Relaxed point defects in GaSbTeCd (Pmn21)

Each is one defect in a periodic cell, named by the atoms that it adds and removes. Nearby atoms may have rearranged, and its site needn't be the most stable one. Unless it was free, the lattice is the bulk crystal's, which may come from another functional.

One Te vacancy (Cd12Ga12Sb12Te11, charge +2), relaxed in r2SCAN+rVV10:
47
Lattice="0 8.97 -6.348 0 8.97 6.348 13.1918 0 0" pbc="T T T"
Sb 2.201 9.925 -4.894
Sb 10.994 9.923 -4.893
Sb 6.597 10.04 -4.838
Cd 2.612 12.192 -3.44
Cd 10.583 12.187 -3.435
Ga 2.258 7.949 -3.15
Ga 6.592 7.981 -3.216
Ga 10.927 7.947 -3.15
Cd 6.598 12.176 -3.064
Sb 13.189 7.923 -1.753
Sb 4.439 7.907 -1.683
Sb 8.745 7.905 -1.683
Te 4.394 3.291 -1.351
Te 8.8 3.288 -1.352
Te 0.001 3.316 -1.348
Te 4.359 12.274 -1.307
Te 8.836 12.272 -1.304
Ga 0.001 1.031 -0.02
Ga 4.43 0.996 -0.01
Ga 8.765 0.994 -0.01
Cd 13.186 5.774 0.034
Ga 4.426 9.93 -0.03
Ga 8.765 9.927 -0.029
Cd 4.425 14.783 0.044
Cd 8.76 14.784 0.044
Cd 4.409 5.758 0.058
Cd 8.77 5.755 0.056
Ga 0 9.559 0.243
Cd 13.187 15.179 0.315
Sb 2.25 10.021 1.493
Sb 6.595 10.038 1.483
Sb 10.941 10.02 1.491
Te 2.177 5.738 1.811
Te 6.59 5.658 1.831
Te 11.002 5.733 1.81
Te 2.24 14.616 1.822
Te 6.593 14.636 1.82
Te 10.944 14.614 1.824
Ga 6.594 7.987 3.113
Ga 2.251 8.009 3.215
Ga 10.939 8.006 3.213
Cd 6.596 12.173 3.244
Cd 2.194 12.154 3.261
Cd 11.001 12.151 3.262
Sb 13.19 7.997 4.613
Sb 4.451 7.947 4.659
Sb 8.738 7.947 4.658

One Te vacancy (Cd12Ga12Sb12Te11, charge -2), relaxed in r2SCAN+rVV10:
47
Lattice="0 8.97 -6.348 0 8.97 6.348 13.1918 0 0" pbc="T T T"
Sb 6.602 10.04 -4.838
Sb 11.082 10.128 -4.684
Sb 2.077 10.251 -4.635
Ga 11.08 7.84 -3.32
Ga 2.104 7.992 -3.206
Ga 6.616 7.986 -3.148
Cd 6.671 12.22 -3.106
Cd 1.61 12.495 -2.628
Cd 11.88 11.711 -2.252
Sb 13.147 7.742 -1.654
Sb 8.873 7.859 -1.717
Sb 4.355 7.965 -1.725
Te 4.328 12.301 -1.469
Te 4.348 3.328 -1.387
Te 8.819 3.316 -1.363
Te 13.175 3.267 -1.382
Te 9.005 12.198 -1.449
Cd 0.31 14.206 -0.708
Ga 12.891 10.081 -0.392
Cd 4.403 5.817 0.038
Ga 8.8 9.944 -0.023
Ga 4.3 10.034 -0.032
Cd 8.829 14.645 0.028
Cd 4.353 14.774 -0.025
Ga -0.001 0.992 0.053
Ga 8.88 1.041 0.1
Ga 4.288 1.086 0.132
Cd 13.118 5.674 0.179
Cd 8.918 5.773 0.161
Sb 1.959 10.143 1.255
Sb 6.551 10.024 1.44
Sb 10.984 9.92 1.492
Te 11.221 14.558 1.52
Te 2.087 14.707 1.659
Te 2.227 5.752 1.828
Te 6.576 14.668 1.762
Te 6.603 5.765 1.857
Te 11.018 5.459 2.052
Ga 2.066 8.146 3.048
Cd 2.153 12.234 3.11
Cd 10.992 12.193 3.122
Ga 11.004 7.897 3.179
Cd 6.594 12.181 3.21
Ga 6.564 8.088 3.27
Sb 13.19 7.932 4.708
Sb 8.82 7.961 4.734
Sb 4.259 8.077 4.662

One Te vacancy (Cd12Ga12Sb12Te11, charge +1, atomic moments summing to 0.4 μB), relaxed in r2SCAN+rVV10:
47
Lattice="0 8.97 -6.348 0 8.97 6.348 13.1918 0 0" pbc="T T T"
Sb 2.187 9.914 -4.879
Sb 11.008 9.912 -4.878
Sb 6.596 10.013 -4.827
Cd 2.542 12.153 -3.359
Cd 10.652 12.153 -3.362
Ga 6.592 7.967 -3.174
Ga 2.195 7.922 -3.141
Ga 10.988 7.923 -3.139
Cd 6.596 12.166 -3.068
Sb 4.405 7.927 -1.677
Sb 8.778 7.924 -1.676
Sb 13.188 7.932 -1.678
Te 0.002 3.314 -1.365
Te 4.39 3.288 -1.341
Te 8.806 3.281 -1.339
Te 4.372 12.261 -1.289
Te 8.823 12.259 -1.291
Ga 0.002 10.14 -0.198
Ga 0.001 1.038 -0.033
Ga 4.42 0.99 0.007
Ga 8.775 0.984 0.01
Ga 4.381 9.926 0.033
Ga 8.811 9.925 0.032
Cd 4.423 14.787 0.047
Cd 8.767 14.782 0.047
Cd 4.396 5.769 0.059
Cd 8.782 5.764 0.057
Cd 13.186 5.775 0.052
Cd 13.186 15.147 0.321
Sb 2.135 9.997 1.43
Sb 11.057 9.997 1.428
Sb 6.597 10.011 1.485
Te 2.173 5.699 1.836
Te 6.589 5.659 1.836
Te 11.005 5.702 1.835
Te 2.245 14.587 1.832
Te 6.595 14.63 1.834
Te 10.941 14.585 1.838
Ga 2.221 8.018 3.173
Ga 6.593 7.982 3.152
Ga 10.967 8.02 3.174
Cd 2.209 12.08 3.233
Cd 10.986 12.076 3.235
Cd 6.598 12.143 3.253
Sb 13.19 7.982 4.621
Sb 4.414 7.953 4.655
Sb 8.774 7.95 4.655

One Te vacancy (Cd12Ga12Sb12Te11, charge -3, atomic moments summing to 0.5 μB), relaxed in r2SCAN+rVV10:
47
Lattice="0 8.97 -6.348 0 8.97 6.348 13.1918 0 0" pbc="T T T"
Sb 6.598 10.034 -4.852
Sb 2.096 10.22 -4.637
Sb 11.095 10.208 -4.63
Ga 2.105 7.928 -3.257
Ga 11.082 7.898 -3.284
Ga 6.601 7.993 -3.138
Cd 6.626 12.211 -3.118
Cd 1.551 12.197 -2.344
Cd 11.765 12.024 -2.152
Sb 13.181 7.727 -1.662
Sb 4.337 7.924 -1.718
Sb 8.863 7.907 -1.714
Te 4.337 3.312 -1.384
Te 8.843 3.307 -1.376
Te 13.184 3.282 -1.391
Te 8.914 12.236 -1.434
Te 4.341 12.255 -1.439
Cd 0.043 14.198 -0.776
Ga 13.113 10.187 -0.618
Ga 4.332 9.991 -0.008
Ga 8.844 9.972 -0.001
Cd 4.347 14.738 -0.013
Cd 8.825 14.703 0.006
Ga 4.282 1.043 0.119
Ga 8.915 1.038 0.126
Ga 13.184 1.011 0.067
Cd 4.322 5.798 0.091
Cd 8.911 5.789 0.11
Cd 13.165 5.675 0.199
Sb 2 10.066 1.285
Sb 11.137 9.981 1.359
Sb 6.586 10.012 1.454
Te 11.167 14.622 1.57
Te 2.026 14.663 1.586
Te 6.605 5.749 1.825
Te 6.582 14.672 1.767
Te 2.203 5.61 1.943
Te 10.993 5.54 2.004
Ga 11.044 7.997 3.115
Ga 2.096 8.064 3.064
Cd 2.156 12.214 3.079
Cd 11.013 12.184 3.082
Cd 6.591 12.178 3.221
Ga 6.585 8.062 3.265
Sb 4.29 8.032 4.659
Sb 8.859 8.004 4.695
Sb 13.187 7.954 4.71

One Sb vacancy (Cd12Ga12Sb11Te12, charge +3), relaxed in r2SCAN+rVV10:
47
Lattice="0 8.97 -6.348 0 8.97 6.348 13.1918 0 0" pbc="T T T"
Sb 2.318 9.991 -4.854
Sb 6.595 9.986 -4.86
Sb 10.872 9.99 -4.855
Ga 6.595 7.977 -3.175
Cd 6.598 12.171 -3.193
Ga 2.22 8 -3.142
Ga 10.969 7.999 -3.142
Cd 2.305 12.148 -3.09
Cd 10.886 12.14 -3.084
Sb 4.41 7.938 -1.678
Sb 8.778 7.934 -1.677
Sb 13.19 7.924 -1.739
Te 0.002 12.2 -1.453
Te 0.001 3.305 -1.409
Te 4.457 3.328 -1.351
Te 8.743 3.331 -1.35
Te 4.467 12.252 -1.363
Te 8.725 12.254 -1.358
Ga 4.462 1.046 -0.062
Ga 8.726 1.048 -0.063
Ga 0.002 9.912 -0.058
Cd 13.185 5.804 -0.005
Ga 4.438 9.966 -0.02
Ga 8.752 9.964 -0.021
Cd 4.457 14.685 0.018
Cd 8.736 14.693 0.013
Cd 4.411 5.787 0.052
Cd 8.786 5.787 0.06
Ga -0.001 1.461 0.43
Cd 13.19 14.112 0.532
Sb 2.187 10.102 1.435
Sb 11.007 10.102 1.431
Sb 6.595 10.015 1.502
Te 2.156 5.649 1.813
Te 11.035 5.648 1.826
Te 6.594 5.683 1.811
Te 2.318 14.67 1.847
Te 6.597 14.668 1.815
Te 10.871 14.669 1.847
Ga 2.692 7.973 2.812
Ga 10.495 7.978 2.812
Ga 6.586 7.974 3.136
Cd 6.6 12.194 3.176
Cd 2.292 12.181 3.273
Cd 10.903 12.178 3.27
Sb 4.452 7.921 4.706
Sb 8.725 7.927 4.699

One Sb vacancy (Cd12Ga12Sb11Te12, charge -3), relaxed in r2SCAN+rVV10:
47
Lattice="0 8.97 -6.348 0 8.97 6.348 13.1918 0 0" pbc="T T T"
Sb 1.988 9.976 -5.032
Sb 11.205 9.966 -5.031
Sb 6.6 10.055 -4.804
Ga 2.144 7.992 -3.285
Ga 11.046 7.985 -3.28
Cd 2.1 12.115 -3.239
Cd 11.097 12.111 -3.242
Ga 6.595 7.998 -3.117
Cd 6.605 12.155 -2.969
Sb 4.323 7.91 -1.692
Sb 8.865 7.908 -1.691
Sb 0.001 7.954 -1.667
Te 4.325 3.267 -1.395
Te 8.861 3.267 -1.389
Te 13.189 3.449 -1.375
Te 4.287 12.194 -1.319
Te 8.917 12.193 -1.312
Te 0.001 12.313 -1.307
Cd 13.186 15.329 -0.972
Ga 4.357 0.968 0.086
Ga 8.838 0.964 0.084
Cd 4.323 5.726 0.069
Cd 8.857 5.729 0.077
Ga 4.283 9.887 0.115
Ga 8.912 9.883 0.117
Ga -0.001 9.969 0.068
Cd 4.38 14.748 0.073
Cd 8.808 14.748 0.076
Cd 0.003 5.843 0.171
Sb 6.597 9.96 1.485
Te 1.973 14.746 1.555
Te 11.213 14.737 1.562
Sb 11.095 9.845 1.73
Sb 2.099 9.851 1.725
Te 6.588 5.653 1.832
Te 2.21 5.749 1.938
Te 10.981 5.742 1.931
Te 6.591 14.627 1.858
Cd 2.096 12.302 3.074
Cd 11.084 12.296 3.08
Ga 6.591 7.971 3.229
Cd 6.595 12.114 3.273
Ga 11.399 7.937 3.835
Ga 1.787 7.951 3.837
Sb 8.801 7.949 4.688
Sb 4.385 7.952 4.69
Ga 0.001 9.657 5.524

One Sb vacancy (Cd12Ga12Sb11Te12, charge +1), relaxed in r2SCAN+rVV10:
47
Lattice="0 8.97 -6.348 0 8.97 6.348 13.1918 0 0" pbc="T T T"
Sb 1.836 9.813 -5.189
Sb 10.938 10.072 -4.905
Sb 6.476 10.034 -4.798
Cd 2.155 11.923 -3.342
Cd 10.996 12.341 -3.279
Ga 2.145 8.032 -3.247
Ga 10.988 8.097 -3.171
Ga 6.591 7.988 -3.147
Cd 6.614 12.199 -3.079
Sb 13.176 7.847 -1.697
Sb 4.348 7.94 -1.714
Sb 8.818 7.92 -1.66
Te 0.007 12.12 -1.464
Te 4.295 12.209 -1.472
Te 13.116 3.261 -1.375
Te 8.868 12.236 -1.387
Te 4.429 3.257 -1.33
Te 8.811 3.378 -1.253
Cd 8.696 14.744 -0.084
Cd 4.431 5.759 0.015
Ga 8.839 9.945 0.029
Ga 13.157 9.86 -0.004
Ga 4.423 9.969 -0.026
Cd 4.441 14.641 -0.041
Ga 4.268 0.975 0.066
Ga 8.656 1.048 0.084
Cd 13.09 5.736 0.114
Cd 8.97 5.86 0.224
Cd 0.006 14.064 0.5
Sb 2.182 10.048 1.477
Sb 6.62 10.082 1.478
Sb 11.033 10.095 1.57
Te 10.87 14.792 1.749
Te 2.189 5.599 1.811
Te 6.632 5.705 1.815
Te 2.324 14.612 1.845
Te 6.592 14.656 1.804
Te 11.134 6.031 2.124
Ga 2.771 7.914 2.842
Ga 6.725 8.031 3.114
Cd 10.919 12.345 3.202
Cd 2.203 12.148 3.329
Cd 6.656 12.213 3.274
Ga 11.256 8.467 3.683
Sb 4.584 7.934 4.707
Sb 8.826 8.051 4.709
Ga 12.659 9.65 5.762

One Sb vacancy (Cd12Ga12Sb11Te12, charge -1), relaxed in r2SCAN+rVV10:
47
Lattice="0 8.97 -6.348 0 8.97 6.348 13.1918 0 0" pbc="T T T"
Sb 1.933 9.912 -5.131
Sb 11.261 9.911 -5.13
Sb 6.599 10.059 -4.77
Cd 2.165 12.138 -3.416
Cd 11.034 12.138 -3.412
Ga 2.148 8.119 -3.21
Ga 11.039 8.117 -3.209
Ga 6.593 7.988 -3.138
Cd 6.6 12.241 -3.064
Sb 13.189 7.821 -1.651
Sb 4.346 7.932 -1.689
Sb 8.84 7.927 -1.689
Te 0.004 12.105 -1.484
Te 0 3.14 -1.446
Te 4.281 12.23 -1.448
Te 8.918 12.228 -1.444
Te 4.387 3.316 -1.27
Te 8.81 3.322 -1.267
Cd 4.458 14.734 -0.094
Cd 8.726 14.737 -0.101
Ga 13.188 9.877 0.04
Ga 4.377 9.966 0.001
Ga 8.812 9.962 0
Ga 4.38 0.986 0.136
Ga 8.816 0.989 0.134
Cd 0.003 5.643 0.145
Cd 4.261 5.821 0.153
Cd 8.928 5.824 0.161
Cd -0.001 14.036 0.492
Sb 2.195 10.007 1.54
Sb 10.992 10.012 1.541
Sb 6.595 10.096 1.473
Te 6.593 5.731 1.793
Te 2.319 14.72 1.794
Te 6.594 14.654 1.795
Te 10.868 14.723 1.788
Te 2.117 5.887 2.032
Te 11.08 5.891 2.038
Ga 6.59 8.046 3.128
Cd 2.255 12.228 3.209
Cd 10.937 12.234 3.208
Cd 6.598 12.219 3.305
Ga 2.003 8.316 3.636
Ga 11.175 8.308 3.628
Sb 4.45 8.034 4.677
Sb 8.733 8.038 4.675
Ga 13.185 9.281 5.203

One Sb vacancy (Cd12Ga12Sb11Te12, charge +2, atomic moments summing to 0.5 μB), relaxed in r2SCAN+rVV10:
47
Lattice="0 8.97 -6.348 0 8.97 6.348 13.1918 0 0" pbc="T T T"
Sb 2.167 10.008 -4.911
Sb 6.591 10.006 -4.852
Sb 11.012 10.016 -4.901
Ga 6.593 8.008 -3.151
Ga 2.218 8.058 -3.166
Ga 10.966 8.056 -3.164
Cd 6.592 12.187 -3.172
Cd 2.259 12.134 -3.136
Cd 10.929 12.141 -3.123
Sb 4.393 7.949 -1.669
Sb 8.791 7.946 -1.667
Sb 13.189 7.922 -1.735
Te 0.002 12.209 -1.423
Te 4.425 12.256 -1.376
Te 8.757 12.257 -1.373
Te 0.005 3.265 -1.344
Te 4.436 3.309 -1.338
Te 8.766 3.309 -1.338
Ga 13.179 0.857 -0.115
Ga 4.398 1.044 0.03
Ga 8.786 1.044 0.032
Cd 0 5.78 -0.016
Ga 0.001 9.904 -0.039
Ga 4.426 9.976 -0.007
Ga 8.765 9.976 -0.007
Cd 4.46 14.691 0.012
Cd 8.73 14.693 0.011
Cd 4.403 5.779 0.05
Cd 8.795 5.776 0.052
Cd 13.19 14.145 0.549
Sb 6.596 10.044 1.507
Sb 2.183 10.119 1.465
Sb 11.01 10.12 1.463
Te 2.152 5.676 1.83
Te 6.597 5.707 1.817
Te 11.04 5.678 1.833
Te 6.594 14.682 1.834
Te 2.326 14.695 1.855
Te 10.861 14.694 1.855
Ga 2.691 7.995 2.855
Ga 10.505 8 2.858
Ga 6.599 8.002 3.148
Cd 6.601 12.21 3.215
Cd 2.23 12.219 3.301
Cd 10.973 12.217 3.303
Sb 4.471 7.955 4.732
Sb 8.724 7.955 4.733

One Sb vacancy (Cd12Ga12Sb11Te12, charge -2, atomic moments summing to 0.5 μB), relaxed in r2SCAN+rVV10:
47
Lattice="0 8.97 -6.348 0 8.97 6.348 13.1918 0 0" pbc="T T T"
Sb 2.211 9.967 -4.77
Sb 6.588 9.972 -4.836
Sb 10.959 9.982 -4.755
Ga 2.168 7.828 -3.197
Ga 11.007 7.836 -3.19
Ga 6.591 7.932 -3.135
Cd 6.598 12.12 -3.082
Cd 2.098 12.124 -2.99
Cd 11.1 12.138 -2.982
Sb 4.366 7.87 -1.676
Sb 8.813 7.866 -1.668
Sb 13.186 7.89 -1.649
Te 4.352 3.221 -1.39
Te 8.834 3.232 -1.382
Te 13.185 3.24 -1.354
Te 4.402 12.221 -1.314
Te 8.793 12.224 -1.311
Te 0.007 12.357 -1.147
Ga 4.372 0.93 0.018
Ga 8.805 0.939 0.024
Cd 4.407 5.689 0.049
Ga 4.357 9.903 0.03
Ga 8.836 9.903 0.031
Ga 0.007 9.959 0.002
Ga 13.17 0.983 0.123
Cd 0.001 5.723 0.1
Cd 8.813 5.694 0.073
Cd 4.307 14.696 0.177
Cd 8.871 14.699 0.177
Sb 6.597 9.923 1.487
Sb 2.192 9.892 1.563
Sb 11.008 9.91 1.557
Te 1.921 14.661 1.626
Te 11.257 14.673 1.628
Te 2.233 5.599 1.845
Te 6.601 5.634 1.841
Te 10.983 5.627 1.877
Te 6.589 14.588 1.855
Cd 2.159 12.24 3.094
Cd 11.019 12.252 3.094
Ga 6.599 7.943 3.231
Cd 6.595 12.08 3.241
Ga 2.208 7.867 3.336
Ga 10.992 7.917 3.361
Cd 0.022 8.054 4.622
Sb 4.444 7.846 4.709
Sb 8.749 7.856 4.719

One Sb vacancy (Cd12Ga12Sb11Te12, charge -4, atomic moments summing to 0.5 μB), relaxed in r2SCAN+rVV10:
47
Lattice="0 8.97 -6.348 0 8.97 6.348 13.1918 0 0" pbc="T T T"
Sb 2.034 9.985 -4.957
Sb 11.164 9.984 -4.961
Sb 6.598 10.021 -4.866
Ga 2.163 7.993 -3.233
Ga 11.029 7.995 -3.234
Cd 2.132 12.153 -3.215
Cd 11.07 12.155 -3.22
Ga 6.594 8.002 -3.143
Cd 6.601 12.167 -3.078
Sb 4.356 7.925 -1.676
Sb 8.833 7.927 -1.678
Sb 0 7.955 -1.654
Te 4.341 3.271 -1.388
Te 8.843 3.27 -1.386
Te 13.19 3.308 -1.367
Te 4.342 12.239 -1.345
Te 8.86 12.237 -1.345
Te 0.003 12.362 -1.325
Cd 13.183 15.309 -0.582
Ga 4.334 0.923 0.041
Ga 8.862 0.922 0.041
Ga -0.001 10.029 0.022
Cd 4.359 14.823 0.014
Cd 8.823 14.82 0.014
Cd 0.003 5.748 0.078
Cd 4.326 5.737 0.083
Cd 8.861 5.74 0.08
Ga 4.302 9.933 0.096
Ga 8.891 9.932 0.097
Sb 6.596 9.948 1.503
Sb 2.107 9.842 1.643
Sb 11.085 9.842 1.645
Te 2.046 14.705 1.659
Te 11.136 14.704 1.661
Te 6.594 5.701 1.829
Te 6.591 14.653 1.801
Te 2.174 5.736 1.887
Te 11.017 5.736 1.88
Cd 2.111 12.215 3.1
Cd 11.072 12.214 3.104
Cd 6.591 12.14 3.233
Ga 6.593 7.997 3.346
Ga 1.439 7.945 3.788
Ga 11.745 7.94 3.786
Sb 4.211 7.972 4.574
Sb 8.975 7.971 4.575
Ga 0.005 9.513 5.739

One Cd vacancy (Cd11Ga12Sb12Te12, charge -1, atomic moments summing to 0.5 μB), relaxed in r2SCAN+rVV10:
47
Lattice="0 8.97 -6.348 0 8.97 6.348 13.1918 0 0" pbc="T T T"
Sb 6.597 9.981 -4.858
Sb 2.16 10.001 -4.824
Sb 11.038 10.006 -4.831
Cd 2.181 12.329 -3.256
Cd 11.02 12.331 -3.259
Ga 2.23 7.927 -3.158
Ga 10.958 7.935 -3.163
Ga 6.592 7.98 -3.144
Cd 6.598 12.172 -3.141
Sb 13.187 7.94 -1.689
Sb 4.404 7.898 -1.637
Sb 8.783 7.901 -1.641
Te 0.004 12.235 -1.399
Te 4.364 12.266 -1.41
Te 8.836 12.267 -1.414
Te 4.379 3.271 -1.328
Te 8.81 3.273 -1.331
Te -0.001 3.459 -1.156
Ga 0.006 1.042 -0.067
Ga 4.372 0.954 0.02
Ga 8.823 0.957 0.019
Ga 0.001 9.96 0.038
Ga 4.369 9.978 -0.003
Ga 8.826 9.981 -0.005
Cd 4.398 14.727 0.04
Cd 8.787 14.725 0.043
Cd 13.188 14.727 0.03
Cd 8.899 5.743 0.147
Cd 4.295 5.742 0.155
Sb 2.197 10.021 1.534
Sb 6.598 10.024 1.474
Sb 10.997 10.021 1.536
Te 1.913 5.752 1.6
Te 11.276 5.754 1.598
Te 6.599 5.687 1.797
Te 2.199 14.6 1.82
Te 6.591 14.639 1.834
Te 10.987 14.604 1.822
Ga 2.183 7.89 3.118
Ga 11.01 7.89 3.119
Ga 6.599 7.989 3.177
Cd 2.072 12.139 3.339
Cd 11.118 12.14 3.34
Cd 6.592 12.15 3.263
Sb 4.376 7.916 4.642
Sb 8.818 7.915 4.645
Sb 0.001 7.938 4.654

One Ga vacancy (Cd12Ga11Sb12Te12, charge -3), loosely relaxed in r2SCAN+rVV10:
47
Lattice="0 8.97 -6.348 0 8.97 6.348 13.1918 0 0" pbc="T T T"
Sb 1.848 9.955 -5.032
Sb 11.349 9.955 -5.032
Sb 6.599 10.001 -4.89
Ga 6.596 8.014 -3.151
Ga 2.18 8.096 -3.216
Ga 11.014 8.093 -3.22
Cd 2.179 12.007 -3.209
Cd 11.016 12 -3.203
Cd 6.599 12.149 -3.127
Sb 4.371 7.934 -1.684
Sb 8.822 7.934 -1.685
Sb 0 7.951 -1.665
Te 4.372 3.264 -1.359
Te 8.824 3.264 -1.356
Te 0.004 12.302 -1.356
Te 4.371 12.26 -1.371
Te 8.826 12.26 -1.369
Te -0.001 3.18 -1.276
Cd 13.188 5.682 -0.081
Cd 0.004 14.877 -0.079
Cd 4.355 5.748 0.047
Cd 8.835 5.751 0.047
Ga 0.003 9.993 -0.001
Ga 4.377 9.957 0.016
Ga 8.819 9.957 0.015
Cd 4.355 14.772 0.043
Cd 8.841 14.774 0.043
Ga 4.251 0.981 0.142
Ga 8.945 0.978 0.141
Sb 2.192 9.999 1.524
Sb 6.598 10 1.5
Sb 11.005 9.997 1.522
Te 2.159 5.628 1.807
Te 11.028 5.622 1.808
Te 6.594 5.695 1.813
Te 2.163 14.673 1.819
Te 6.597 14.658 1.807
Te 11.032 14.67 1.817
Ga 2.068 7.925 3.203
Ga 11.126 7.919 3.2
Ga 6.594 7.991 3.244
Cd 2.085 12.204 3.25
Cd 11.104 12.2 3.249
Cd 6.599 12.167 3.253
Sb 4.343 7.981 4.667
Sb 8.848 7.98 4.663
Sb 0 8.24 4.8

One Ga vacancy (Cd12Ga11Sb12Te12, charge -2, atomic moments summing to 0.5 μB), relaxed in r2SCAN+rVV10:
47
Lattice="0 8.97 -6.348 0 8.97 6.348 13.1918 0 0" pbc="T T T"
Sb 1.902 9.899 -5.1
Sb 11.294 9.905 -5.096
Sb 6.597 10.005 -4.85
Cd 2.142 12.024 -3.293
Cd 11.045 12.022 -3.29
Ga 2.179 8.065 -3.242
Ga 11.005 8.072 -3.24
Ga 6.594 7.991 -3.147
Cd 6.599 12.162 -3.112
Sb 4.359 7.928 -1.692
Sb 8.828 7.926 -1.688
Sb 13.189 7.953 -1.693
Te 4.327 12.236 -1.423
Te 8.867 12.238 -1.417
Te 0.001 12.27 -1.402
Te 4.384 3.273 -1.337
Te 8.817 3.276 -1.335
Te 0.002 3.2 -1.234
Cd 13.189 5.722 -0.065
Ga 0.002 9.975 -0.006
Ga 4.373 9.958 0.002
Ga 8.822 9.957 0.003
Cd 4.365 14.724 0.02
Cd 8.833 14.728 0.021
Cd 0.003 14.762 0.01
Ga 4.311 0.987 0.13
Ga 8.885 0.989 0.133
Cd 4.337 5.762 0.068
Cd 8.853 5.762 0.075
Sb 2.188 10.041 1.523
Sb 6.598 10.028 1.479
Sb 11.009 10.041 1.524
Te 6.593 5.692 1.806
Te 2.193 14.644 1.825
Te 6.597 14.647 1.793
Te 11.002 14.649 1.825
Te 2.134 5.707 1.858
Te 11.057 5.709 1.866
Ga 2.163 8.024 3.247
Ga 6.596 7.999 3.188
Ga 11.032 8.028 3.253
Cd 2.09 12.207 3.299
Cd 6.602 12.178 3.26
Cd 11.106 12.21 3.296
Sb 4.406 7.975 4.693
Sb 8.787 7.978 4.694
Sb 0.007 8.11 4.845

One interstitial Te atom (Cd12Ga12Sb12Te13, charge -2), loosely relaxed in r2SCAN+rVV10:
49
Lattice="0 8.97 -6.348 0 8.97 6.348 13.1918 0 0" pbc="T T T"
Sb 11.008 9.337 -4.897
Sb 6.628 10.06 -4.858
Sb 2.254 10.045 -4.736
Ga 2.183 7.885 -3.203
Ga 6.685 7.992 -3.209
Cd 6.689 12.196 -3.111
Ga 11.225 7.641 -3.011
Cd 10.937 11.393 -3.019
Cd 2.286 12.226 -3.039
Te 8.199 3.415 -1.985
Sb 4.427 7.854 -1.786
Sb 8.89 7.899 -1.685
Sb 0.147 7.749 -1.481
Te 13.158 12.204 -1.453
Te 4.3 3.303 -1.399
Te 13.064 3.298 -1.284
Te 4.478 12.26 -1.306
Te 8.851 12.306 -1.309
Ga 8.72 1.45 -0.113
Ga 4.334 9.866 -0.11
Cd 13.079 14.78 -0.131
Ga 4.399 1.032 0.048
Cd 4.522 5.762 0.039
Ga 0.038 9.955 -0.03
Ga 8.805 9.973 -0.022
Cd 4.283 14.832 -0.036
Cd 8.948 14.924 0.011
Cd 8.822 5.818 0.104
Ga 0.052 1.036 0.203
Cd 13.055 5.691 0.394
Te 10.03 3.501 0.879
Sb 6.522 9.872 1.332
Sb 11.025 10.107 1.424
Sb 2.209 10.038 1.467
Te 6.561 14.785 1.587
Te 2.097 14.597 1.719
Te 2.33 5.679 1.832
Te 11.061 14.421 1.825
Te 6.633 5.746 1.912
Te 11.266 5.887 2.514
Cd 6.074 12.201 2.668
Ga 2.218 8.01 3.138
Ga 6.668 8.061 3.241
Ga 11.096 8.301 3.27
Cd 2.011 12.166 3.274
Cd 10.762 12.075 3.351
Sb 4.398 8.037 4.64
Sb 0.111 8.142 4.727
Sb 8.872 8.227 4.725

One interstitial Te atom (Cd12Ga12Sb12Te13, charge -1, atomic moments summing to 0.6 μB), loosely relaxed in r2SCAN+rVV10:
49
Lattice="0 8.97 -6.348 0 8.97 6.348 13.1918 0 0" pbc="T T T"
Sb 11.01 9.228 -5.039
Sb 2.237 10.034 -4.781
Sb 6.563 10.049 -4.846
Ga 2.202 7.927 -3.2
Ga 6.685 7.989 -3.194
Cd 2.294 12.196 -3.068
Cd 6.694 12.198 -3.115
Ga 11.188 7.807 -2.891
Cd 10.955 11.26 -2.92
Te 8.279 3.553 -1.883
Sb 4.433 7.887 -1.761
Sb 8.848 7.911 -1.615
Sb 0.178 7.826 -1.472
Te 13.165 12.223 -1.473
Te 4.32 3.301 -1.376
Te 13.079 3.28 -1.284
Te 4.474 12.262 -1.323
Te 8.852 12.315 -1.306
Ga 8.528 1.399 -0.225
Ga 4.368 9.9 -0.079
Cd 13.105 14.755 -0.066
Ga 4.375 1.003 0.017
Cd 4.467 5.773 0.03
Ga 0.051 10.005 0.013
Ga 8.795 10.003 0.02
Cd 4.273 14.813 -0.039
Cd 8.949 14.913 0.046
Ga 0.071 0.975 0.119
Cd 8.902 5.782 0.185
Cd 13.104 5.697 0.312
Te 10.064 3.158 0.95
Sb 6.539 9.921 1.4
Sb 2.234 10.071 1.484
Sb 11.027 10.166 1.454
Te 6.557 14.797 1.594
Te 2.295 5.673 1.835
Te 2.117 14.614 1.758
Te 6.614 5.713 1.858
Te 11.066 14.551 1.89
Te 11.04 5.965 2.175
Cd 6.129 12.255 2.752
Ga 2.243 8.014 3.112
Ga 6.667 8.016 3.21
Ga 11.111 8.291 3.238
Cd 2.047 12.181 3.297
Cd 10.809 12.165 3.34
Sb 4.408 8.004 4.624
Sb 0.123 8.042 4.671
Sb 8.874 8.172 4.684

One interstitial Sb atom (Cd12Ga12Sb13Te12, charge +1), relaxed in r2SCAN+rVV10:
49
Lattice="0 8.97 -6.348 0 8.97 6.348 13.1918 0 0" pbc="T T T"
Sb 11.021 9.909 -5.158
Sb 2.234 10.034 -4.959
Sb 6.609 9.999 -4.981
Ga 2.243 8.046 -3.255
Ga 6.508 8.047 -3.246
Ga 11.007 8.111 -3.178
Cd 6.706 12.142 -3.209
Cd 2.162 12.158 -3.21
Sb 0.055 8.042 -1.77
Sb 8.736 8.076 -1.823
Sb 4.376 7.974 -1.712
Cd 10.877 12.273 -1.743
Te 8.755 3.28 -1.474
Te 13.178 3.287 -1.505
Te 4.389 12.237 -1.463
Te 4.4 3.287 -1.447
Te 0.287 12.294 -1.087
Te 8.252 12.302 -0.804
Ga 8.753 0.897 -0.22
Ga 0.109 1.007 -0.171
Cd 0.22 5.774 -0.214
Cd 8.694 5.863 -0.2
Ga 4.418 1.003 -0.108
Cd 4.377 5.755 -0.057
Ga 4.409 9.983 -0.051
Ga 8.722 9.833 0.108
Ga 0.081 9.897 0.085
Cd 4.425 14.631 0.058
Cd 0.065 14.875 0.141
Cd 8.802 14.946 0.173
Te 11.073 5.851 1.409
Sb 6.519 9.884 1.538
Sb 2.277 9.952 1.513
Sb 11 9.955 1.461
Te 2.21 5.647 1.745
Te 6.585 5.623 1.674
Te 2.253 14.677 1.845
Te 11.025 14.741 1.841
Te 6.577 14.692 1.859
Sb 9.895 3.36 2.099
Ga 6.461 7.83 3.124
Ga 2.253 7.912 3.141
Cd 6.58 12.136 3.122
Cd 10.934 12.174 3.126
Ga 10.99 7.935 3.153
Cd 2.214 12.16 3.151
Sb 8.723 7.826 4.502
Sb 0.028 7.89 4.583
Sb 4.369 7.831 4.708
